Relaxed crystal structures

Ga2TaO5 (P-3m1), relaxed in r2SCAN:
{"group": "P-3m1", "cell": {"a": 3.005, "c": 11.813}, "sites": [["Ga", "2d", "1/3", "2/3", 0.382], ["Ta", "1a", 0, 0, 0], ["O", "1b", 0, 0, 0.5], ["O", "2d", "1/3", "2/3", 0.0945], ["O", "2d", "1/3", "2/3", 0.6781]]}

Ga2TaO5 (Pna21), relaxed in r2SCAN:
{"group": "Pna2_1", "cell": {"a": 5.021, "b": 5.635, "c": 26.65}, "sites": [["Ga", "4a", 0.2326, 0.4157, 0.0074], ["Ga", "4a", 0.2395, 0.9028, 0.0745], ["Ga", "4a", 0.244, 0.9083, 0.2459], ["Ga", "4a", 0.2435, 0.9219, 0.416], ["Ta", "4a", 0.2406, 0.4236, 0.1623], ["Ta", "4a", 0.2468, 0.4276, 0.3328], ["O", "4a", 0.4183, 0.6485, 0.0392], ["O", "4a", 0.8894, 0.3666, 0.0303], ["O", "4a", 0.0684, 0.6287, 0.1182], ["O", "4a", 0.5736, 0.3671, 0.1258], ["O", "4a", 0.4083, 0.6336, 0.2111], ["O", "4a", 0.9168, 0.3641, 0.2043], ["O", "4a", 0.0694, 0.6365, 0.2899], ["O", "4a", 0.5807, 0.3677, 0.2968], ["O", "4a", 0.3993, 0.6335, 0.384], ["O", "4a", 0.9265, 0.3575, 0.3744]]}

Ga2TaO5 (I4/m), relaxed in r2SCAN:
{"group": "I4/m", "cell": {"a": 10.192, "c": 15.007}, "sites": [["Ga", "4e", 0, 0, 0.2261], ["Ga", "4e", 0, 0, 0.4102], ["Ga", "8h", 0.3529, 0.1745, 0], ["Ga", "16i", 0.3535, 0.1701, 0.1976], ["Ta", "16i", 0.3572, 0.1689, 0.396], ["O", "8h", 0.1522, 0.208, 0], ["O", "16i", 0.1546, 0.2007, 0.2004], ["O", "16i", 0.1561, 0.2002, 0.4006], ["O", "8h", 0.5416, 0.1625, 0], ["O", "16i", 0.5412, 0.1622, 0.1996], ["O", "16i", 0.5454, 0.1643, 0.4014]]}

Ga2TaO5 (P-1), relaxed in r2SCAN:
{"group": "P-1", "cell": {"a": 4.651, "b": 5.642, "c": 14.442, "alpha": 82.21, "beta": 90.15, "gamma": 90.81}, "sites": [["Ga", "2i", 0.5046, 0.6315, 0.0874], ["Ga", "2i", 0.4928, 0.2296, 0.2578], ["Ga", "2i", 0.9643, 0.0197, 0.4163], ["Ga", "2i", 0.539, 0.503, 0.4181], ["Ta", "2i", -0.0079, 0.1516, 0.0855], ["Ta", "2i", 0.0165, 0.7273, 0.2564], ["O", "2i", 0.7275, 0.3763, 0.0268], ["O", "2i", 0.7757, 0.8752, 0.0278], ["O", "2i", 0.2707, 0.3338, 0.145], ["O", "2i", 0.2343, 0.8367, 0.1439], ["O", "2i", 0.7295, 0.5458, 0.2002], ["O", "2i", 0.7743, 0.0404, 0.1986], ["O", "2i", 0.2643, 0.4952, 0.3204], ["O", "2i", 0.2259, -0.0052, 0.3173], ["O", "2i", 0.7041, 0.2474, 0.3705], ["O", "2i", 0.7864, 0.7504, 0.3714]]}

Ga2TaO5 (Pca21), relaxed in r2SCAN:
{"group": "Pca2_1", "cell": {"a": 5.017, "b": 5.583, "c": 26.649}, "sites": [["Ga", "4a", 0.4863, 0.1782, 0.0075], ["Ga", "4a", 0.4994, 0.6596, 0.0761], ["Ga", "4a", 0.506, 0.6605, 0.2485], ["Ga", "4a", 0.5004, 0.6863, 0.4199], ["Ta", "4a", 0.5027, 0.1757, 0.1645], ["Ta", "4a", 0.5136, 0.1825, 0.3359], ["O", "4a", 0.6781, 0.4013, 0.042], ["O", "4a", 0.1405, 0.1127, 0.0282], ["O", "4a", 0.3247, 0.3756, 0.12], ["O", "4a", 0.8348, 0.1173, 0.1275], ["O", "4a", 0.6706, 0.3852, 0.2133], ["O", "4a", 0.1791, 0.1128, 0.2064], ["O", "4a", 0.3313, 0.3889, 0.2927], ["O", "4a", 0.8455, 0.1179, 0.2994], ["O", "4a", 0.6549, 0.39, 0.3891], ["O", "4a", 0.1933, 0.1032, 0.3763]]}

Ga2TaO5 (P21/c), relaxed in r2SCAN:
{"group": "P2_1/c", "cell": {"a": 6.076, "b": 4.663, "c": 27.052, "beta": 96.64}, "sites": [["Ga", "4e", 0.0169, 0.939, 0.0439], ["Ga", "4e", 0.5295, 0.931, 0.0433], ["Ga", "4e", 0.815, 0.4502, 0.1213], ["Ga", "4e", 0.604, 0.9572, 0.2077], ["Ta", "4e", 0.3235, 0.4515, 0.1204], ["Ta", "4e", 0.1026, 0.9499, 0.2063], ["O", "4e", 0.2843, 0.7443, 0.0658], ["O", "4e", 0.7851, 0.7327, 0.0671], ["O", "4e", 0.0523, 0.2554, 0.0879], ["O", "4e", 0.5422, 0.25, 0.0873], ["O", "4e", 0.0826, 0.6553, 0.1534], ["O", "4e", 0.5723, 0.6593, 0.1546], ["O", "4e", 0.3353, 0.1559, 0.1742], ["O", "4e", 0.8436, 0.1552, 0.1729], ["O", "4e", 0.3644, 0.7572, 0.241], ["O", "4e", 0.873, 0.7564, 0.2402]]}

Ga2TaO5 (P1), relaxed in r2SCAN:
{"group": "P1", "cell": {"a": 4.657, "b": 5.588, "c": 28.515, "alpha": 91.65, "beta": 89.69, "gamma": 90.43}, "sites": [["Ga", "1a", 0.5, 0.667, 0.0434], ["Ga", "1a", 0.5016, 0.3515, 0.1295], ["Ga", "1a", 0.5051, 0.6903, 0.2167], ["Ga", "1a", 0.496, 0.3641, 0.3031], ["Ga", "1a", 0.9733, 0.2225, 0.3819], ["Ga", "1a", 0.5297, 0.707, 0.3838], ["Ga", "1a", -0.0466, 0.1795, 0.4654], ["Ga", "1a", 0.4372, 0.8105, 0.4649], ["Ga", "1a", -0.0626, 0.6883, 0.5357], ["Ga", "1a", 0.4493, 0.3199, 0.5331], ["Ga", "1a", 0.4672, 0.2865, 0.6164], ["Ga", "1a", 0.0262, 0.7688, 0.6181], ["Ga", "1a", 0.5039, 0.6301, 0.6972], ["Ga", "1a", 0.4942, 0.3022, 0.7833], ["Ga", "1a", 0.4977, 0.6414, 0.8705], ["Ga", "1a", 0.4992, 0.3259, 0.9566], ["Ta", "1a", -0.0026, 0.1844, 0.0432], ["Ta", "1a", 0.0052, 0.8335, 0.1299], ["Ta", "1a", 0.9986, 0.2102, 0.2162], ["Ta", "1a", 0.0123, 0.8574, 0.302], ["Ta", "1a", 0.9872, 0.1344, 0.6978], ["Ta", "1a", 0.0011, 0.783, 0.7839], ["Ta", "1a", -0.0061, 0.1596, 0.8702], ["Ta", "1a", 0.0018, 0.8084, 0.9568], ["O", "1a", 0.7282, 0.3842, 0.0137], ["O", "1a", 0.7735, 0.8844, 0.014], ["O", "1a", 0.272, 0.3934, 0.0727], ["O", "1a", 0.2279, 0.894, 0.0726], ["O", "1a", 0.7299, 0.6253, 0.1003], ["O", "1a", 0.7743, 0.1246, 0.1005], ["O", "1a", 0.274, 0.6338, 0.1595], ["O", "1a", 0.2283, 0.1341, 0.159], ["O", "1a", 0.7301, 0.4099, 0.1867], ["O", "1a", 0.7772, 0.9094, 0.187], ["O", "1a", 0.2727, 0.4183, 0.2461], ["O", "1a", 0.234, 0.9194, 0.2454], ["O", "1a", 0.7289, 0.6515, 0.2737], ["O", "1a", 0.7766, 0.1478, 0.2732], ["O", "1a", 0.2634, 0.6511, 0.3341], ["O", "1a", 0.2297, 0.1509, 0.3324], ["O", "1a", 0.7038, 0.4299, 0.3604], ["O", "1a", 0.7857, 0.931, 0.3598], ["O", "1a", 0.5631, 0.1284, 0.4816], ["O", "1a", 0.0602, 0.8685, 0.4846], ["O", "1a", 0.0618, 0.3723, 0.5171], ["O", "1a", 0.56, 0.6335, 0.5158], ["O", "1a", 0.2122, 0.059, 0.6391], ["O", "1a", 0.2931, 0.5638, 0.6411], ["O", "1a", 0.7707, 0.8422, 0.668], ["O", "1a", 0.7365, 0.3393, 0.6653], ["O", "1a", 0.2235, 0.8461, 0.7271], ["O", "1a", 0.2715, 0.3395, 0.7262], ["O", "1a", 0.7661, 0.0742, 0.7545], ["O", "1a", 0.7274, 0.5745, 0.7539], ["O", "1a", 0.2222, 0.0834, 0.8131], ["O", "1a", 0.2693, 0.5828, 0.8132], ["O", "1a", 0.7707, 0.859, 0.8409], ["O", "1a", 0.7253, 0.3591, 0.8405], ["O", "1a", 0.2248, 0.8683, 0.8995], ["O", "1a", 0.2693, 0.3678, 0.8997], ["O", "1a", 0.7712, 0.0989, 0.9274], ["O", "1a", 0.7273, 0.5994, 0.9272], ["O", "1a", 0.2257, 0.1084, 0.986], ["O", "1a", 0.2711, 0.6087, 0.9863]]}

Ga2TaO5 (Pnnm), relaxed in r2SCAN:
{"group": "Pnnm", "cell": {"a": 8.205, "b": 8.722, "c": 5.864}, "sites": [["Ta", "4e", 0, 0, 0.2275], ["Ga", "4g", 0.3655, 0.1179, 0.5], ["Ga", "4g", 0.2423, 0.246, 0], ["O", "4g", 0.4107, 0.3409, 0.5], ["O", "4g", 0.4252, 0.364, 0], ["O", "4g", 0.0947, 0.3989, 0], ["O", "8h", 0.2173, 0.1134, 0.2464]]}

Ga2TaO5 (P1), relaxed in r2SCAN:
{"group": "P1", "cell": {"a": 10.039, "b": 7.543, "c": 13.632, "alpha": 80.94, "beta": 89.81, "gamma": 48.19}, "sites": [["Ga", "1a", 0.912, 0.408, 0.012], ["Ga", "1a", 0.3951, 0.4367, 0.005], ["Ga", "1a", 0.3182, 0.0891, 0.0069], ["Ga", "1a", 0.833, 0.0849, 0.0085], ["Ga", "1a", 0.2039, 0.8309, 0.1522], ["Ga", "1a", 0.1201, 0.5117, 0.1533], ["Ga", "1a", 0.6072, 0.5096, 0.1546], ["Ga", "1a", 0.7893, 0.6623, 0.4982], ["Ga", "1a", 0.2952, 0.6459, 0.5079], ["Ga", "1a", 0.2048, 0.3425, 0.5029], ["Ga", "1a", 0.6978, 0.3426, 0.5034], ["Ga", "1a", 0.5695, 0.1013, 0.6687], ["Ga", "1a", 0.8618, 0.5147, 0.8305], ["Ga", "1a", 0.3658, 0.5052, 0.8242], ["Ga", "1a", 0.2864, 0.1731, 0.8255], ["Ga", "1a", 0.7767, 0.1709, 0.8274], ["Ta", "1a", 0.6977, 0.8431, 0.1513], ["Ta", "1a", 0.9896, 0.2628, 0.3303], ["Ta", "1a", 0.4881, 0.2654, 0.3335], ["Ta", "1a", 0.4093, 0.9083, 0.3328], ["Ta", "1a", 0.9164, 0.9151, 0.3314], ["Ta", "1a", 0.0752, 0.0923, 0.6697], ["Ta", "1a", 0.5032, 0.7527, 0.6675], ["Ta", "1a", -0.0158, 0.7572, 0.6658], ["O", "1a", 0.9047, 0.6068, 0.0827], ["O", "1a", 0.4019, 0.612, 0.0791], ["O", "1a", 0.0503, 0.8134, 0.0813], ["O", "1a", 0.5492, 0.8198, 0.0784], ["O", "1a", 0.2808, 0.3336, 0.0614], ["O", "1a", 0.7748, 0.3403, 0.063], ["O", "1a", 0.1424, 0.1057, 0.0623], ["O", "1a", 0.6409, 0.1106, 0.0595], ["O", "1a", 0.7776, 0.5146, 0.2359], ["O", "1a", 0.2805, 0.5089, 0.2386], ["O", "1a", 0.9054, 0.754, 0.2388], ["O", "1a", 0.4099, 0.7538, 0.2364], ["O", "1a", 0.1638, 0.2425, 0.2528], ["O", "1a", 0.6622, 0.2402, 0.2518], ["O", "1a", 0.0302, 0.0098, 0.2525], ["O", "1a", 0.5327, 0.0043, 0.2513], ["O", "1a", 0.994, 0.4227, 0.4232], ["O", "1a", 0.4921, 0.4288, 0.4229], ["O", "1a", 0.1257, 0.6572, 0.4232], ["O", "1a", 0.6277, 0.6541, 0.4213], ["O", "1a", 0.3757, 0.1593, 0.4083], ["O", "1a", 0.8723, 0.1643, 0.4084], ["O", "1a", 0.2385, 0.9288, 0.4101], ["O", "1a", 0.7386, 0.9331, 0.4078], ["O", "1a", 0.861, 0.3481, 0.5805], ["O", "1a", 0.3553, 0.3555, 0.5806], ["O", "1a", 0.9938, 0.5774, 0.5799], ["O", "1a", 0.4955, 0.5838, 0.5805], ["O", "1a", 0.2491, 0.0743, 0.5936], ["O", "1a", 0.7506, 0.0766, 0.596], ["O", "1a", 0.1135, 0.8448, 0.5954], ["O", "1a", 0.6212, 0.8339, 0.5919], ["O", "1a", 0.0689, 0.256, 0.77], ["O", "1a", 0.5689, 0.2544, 0.7701], ["O", "1a", 0.197, 0.4935, 0.7693], ["O", "1a", 0.7054, 0.4852, 0.7711], ["O", "1a", 0.4646, 0.9889, 0.7476], ["O", "1a", 0.9681, 0.9869, 0.7526], ["O", "1a", 0.323, 0.7753, 0.7499], ["O", "1a", 0.8216, 0.7749, 0.7519]]}

Ga2TaO5 (P21/c), no spin, relaxed in r2SCAN:
{"group": "P2_1/c", "cell": {"a": 4.999, "b": 26.775, "c": 5.615, "beta": 90.02}, "sites": [["Ga", "4e", 0.2275, 0.0448, 0.1776], ["Ga", "4e", 0.747, 0.0453, 0.8351], ["Ga", "4e", 0.7356, 0.1215, 0.3267], ["Ga", "4e", 0.7444, 0.2079, 0.8273], ["Ta", "4e", 0.2509, 0.1211, 0.6685], ["Ta", "4e", 0.2407, 0.2068, 0.17], ["O", "4e", 0.4173, 0.0827, 0.3927], ["O", "4e", 0.9224, 0.0826, 0.6009], ["O", "4e", 0.895, 0.0736, 0.1137], ["O", "4e", 0.3935, 0.0713, 0.8838], ["O", "4e", 0.57, 0.1609, 0.6097], ["O", "4e", 0.0725, 0.1599, 0.3752], ["O", "4e", 0.5629, 0.1676, 0.1032], ["O", "4e", 0.0728, 0.1682, 0.8738], ["O", "4e", 0.4105, 0.2538, 0.3748], ["O", "4e", 0.9173, 0.2538, 0.6019]]}

GaTaO4 (Pnc2), no spin, relaxed in r2SCAN:
{"group": "Pnc2", "cell": {"a": 4.936, "b": 4.637, "c": 5.576}, "sites": [["Ta", "2a", 0, 0, 0.17], ["Ga", "2b", 0.5, 0, 0.8152], ["O", "4c", 0.1711, 0.2754, 0.3714], ["O", "4c", 0.6776, 0.2706, 0.5948]]}

Ga2TaO5 (Pc), relaxed in r2SCAN:
{"group": "Pc", "cell": {"a": 26.753, "b": 5.624, "c": 5.01, "beta": 89.85}, "sites": [["Ga", "2a", 0.0074, 0.1683, 0.233], ["Ga", "2a", 0.0747, 0.6543, 0.2398], ["Ga", "2a", 0.2458, 0.6586, 0.2427], ["Ga", "2a", 0.4162, 0.659, 0.2451], ["Ga", "2a", 0.5867, 0.6596, 0.2473], ["Ga", "2a", 0.7565, 0.6752, 0.2439], ["Ga", "2a", 0.8473, 0.6692, 0.2816], ["Ga", "2a", 0.9166, 0.1673, 0.2772], ["Ta", "2a", 0.1624, 0.1743, 0.2399], ["Ta", "2a", 0.3327, 0.176, 0.2411], ["Ta", "2a", 0.5031, 0.1762, 0.2435], ["Ta", "2a", 0.6734, 0.1791, 0.2497], ["O", "2a", 0.0397, 0.3993, 0.4187], ["O", "2a", 0.0301, 0.116, 0.8893], ["O", "2a", 0.1185, 0.3786, 0.0671], ["O", "2a", 0.126, 0.1168, 0.5736], ["O", "2a", 0.2111, 0.3839, 0.408], ["O", "2a", 0.2044, 0.1137, 0.9156], ["O", "2a", 0.2894, 0.3854, 0.069], ["O", "2a", 0.2967, 0.1161, 0.5767], ["O", "2a", 0.3817, 0.383, 0.4098], ["O", "2a", 0.3747, 0.1139, 0.9189], ["O", "2a", 0.4599, 0.3855, 0.071], ["O", "2a", 0.4672, 0.1161, 0.5793], ["O", "2a", 0.5522, 0.3832, 0.4114], ["O", "2a", 0.5451, 0.1137, 0.9216], ["O", "2a", 0.6307, 0.3872, 0.071], ["O", "2a", 0.6375, 0.1173, 0.584], ["O", "2a", 0.7249, 0.3844, 0.4005], ["O", "2a", 0.7149, 0.1062, 0.929], ["O", "2a", 0.8871, 0.8879, 0.117], ["O", "2a", 0.8667, 0.6231, 0.6328]]}

Ga2TaO5 (Cc), no spin, relaxed in r2SCAN:
{"group": "Cc", "cell": {"a": 5.62, "b": 26.693, "c": 10.054, "beta": 90.29}, "sites": [["Ga", "4a", 0.1689, 0.044, 0.114], ["Ga", "4a", 0.8322, 0.0443, 0.3726], ["Ga", "4a", 0.1816, 0.0465, 0.6269], ["Ga", "4a", 0.8451, 0.0462, 0.8657], ["Ga", "4a", 0.6813, 0.1201, 0.6253], ["Ga", "4a", 0.3479, 0.1191, 0.8697], ["Ga", "4a", 0.17, 0.2065, 0.12], ["Ga", "4a", 0.8338, 0.2077, 0.3768], ["Ta", "4a", 0.6668, 0.1232, 0.1183], ["Ta", "4a", 0.3354, 0.1218, 0.373], ["Ta", "4a", 0.1748, 0.2061, 0.6264], ["Ta", "4a", 0.8377, 0.2092, 0.8698], ["O", "4a", 0.3975, 0.081, 0.2135], ["O", "4a", 0.6142, 0.0842, 0.4593], ["O", "4a", 0.4111, 0.0841, 0.7089], ["O", "4a", 0.6142, 0.0809, 0.9628], ["O", "4a", 0.8861, 0.0728, 0.1985], ["O", "4a", 0.1229, 0.0728, 0.4487], ["O", "4a", 0.8977, 0.0725, 0.6976], ["O", "4a", 0.1248, 0.0727, 0.9475], ["O", "4a", 0.389, 0.1587, 0.0391], ["O", "4a", 0.6213, 0.1603, 0.2864], ["O", "4a", 0.3913, 0.1625, 0.5362], ["O", "4a", 0.6355, 0.1607, 0.7908], ["O", "4a", 0.8936, 0.1668, 0.0366], ["O", "4a", 0.1276, 0.1677, 0.287], ["O", "4a", 0.8945, 0.169, 0.5386], ["O", "4a", 0.1236, 0.168, 0.7858], ["O", "4a", 0.3922, 0.2524, 0.2094], ["O", "4a", 0.6182, 0.2548, 0.4582], ["O", "4a", 0.383, 0.2547, 0.7071], ["O", "4a", 0.617, 0.2524, 0.9581]]}

Ga2TaO5 (P1), relaxed in r2SCAN:
{"group": "P1", "cell": {"a": 5.013, "b": 11.23, "c": 13.648, "alpha": 78.1, "beta": 90.09, "gamma": 90.01}, "sites": [["Ga", "1a", 0.24, 0.062, 0.0903], ["Ga", "1a", 0.247, 0.572, 0.0825], ["Ga", "1a", 0.7464, 0.3943, 0.081], ["Ga", "1a", 0.7411, 0.9006, 0.0923], ["Ga", "1a", 0.7451, 0.1129, 0.2361], ["Ga", "1a", 0.2455, 0.7769, 0.2357], ["Ga", "1a", 0.7561, 0.318, 0.4097], ["Ga", "1a", 0.2556, 0.4834, 0.4096], ["Ga", "1a", 0.7493, 0.0367, 0.5796], ["Ga", "1a", 0.2483, 0.6801, 0.5792], ["Ga", "1a", 0.7427, 0.2321, 0.7601], ["Ga", "1a", 0.2421, 0.3912, 0.758], ["Ga", "1a", 0.2358, 0.1216, 0.9085], ["Ga", "1a", 0.2483, 0.6066, 0.9028], ["Ga", "1a", 0.7552, 0.9485, 0.9104], ["Ga", "1a", 0.7328, 0.4348, 0.9007], ["Ta", "1a", 0.2565, 0.2794, 0.2398], ["Ta", "1a", 0.7568, 0.6075, 0.24], ["Ta", "1a", 0.245, 0.9864, 0.4117], ["Ta", "1a", 0.745, 0.8146, 0.4116], ["Ta", "1a", 0.2515, 0.2031, 0.5819], ["Ta", "1a", 0.7508, 0.5118, 0.5818], ["Ta", "1a", 0.2573, 0.907, 0.7514], ["Ta", "1a", 0.757, 0.7298, 0.7468], ["O", "1a", 0.4233, 0.1613, 0.162], ["O", "1a", 0.43, 0.6611, 0.1596], ["O", "1a", 0.9294, 0.2671, 0.1603], ["O", "1a", 0.9241, 0.7649, 0.1615], ["O", "1a", 0.8999, 0.0263, 0.1451], ["O", "1a", 0.9017, 0.5256, 0.1378], ["O", "1a", 0.4021, 0.4132, 0.139], ["O", "1a", 0.3986, 0.9089, 0.1435], ["O", "1a", 0.0807, 0.115, 0.3171], ["O", "1a", 0.081, 0.6142, 0.3165], ["O", "1a", 0.5808, 0.2342, 0.317], ["O", "1a", 0.5812, 0.7337, 0.3163], ["O", "1a", 0.574, 0.9775, 0.334], ["O", "1a", 0.5822, 0.4795, 0.3298], ["O", "1a", 0.0824, 0.3626, 0.33], ["O", "1a", 0.0744, 0.8623, 0.3339], ["O", "1a", 0.4154, 0.0689, 0.5038], ["O", "1a", 0.4269, 0.571, 0.5021], ["O", "1a", 0.9274, 0.1843, 0.5023], ["O", "1a", 0.9146, 0.6855, 0.5035], ["O", "1a", 0.9159, 0.9385, 0.4899], ["O", "1a", 0.9237, 0.4364, 0.4877], ["O", "1a", 0.4242, 0.326, 0.4879], ["O", "1a", 0.4161, 0.8228, 0.4898], ["O", "1a", 0.0796, 0.03, 0.6594], ["O", "1a", 0.0693, 0.5315, 0.6604], ["O", "1a", 0.5697, 0.1442, 0.661], ["O", "1a", 0.5795, 0.647, 0.6592], ["O", "1a", 0.5862, 0.8936, 0.6754], ["O", "1a", 0.5718, 0.3933, 0.6738], ["O", "1a", 0.0718, 0.2759, 0.6736], ["O", "1a", 0.0866, 0.7761, 0.6749], ["O", "1a", 0.405, 0.9829, 0.8518], ["O", "1a", 0.4005, 0.4855, 0.8468], ["O", "1a", 0.9084, 0.0966, 0.8484], ["O", "1a", 0.897, 0.5996, 0.8503], ["O", "1a", 0.9324, 0.8492, 0.8308], ["O", "1a", 0.926, 0.3438, 0.832], ["O", "1a", 0.4261, 0.2457, 0.8332], ["O", "1a", 0.4302, 0.7437, 0.8295]]}
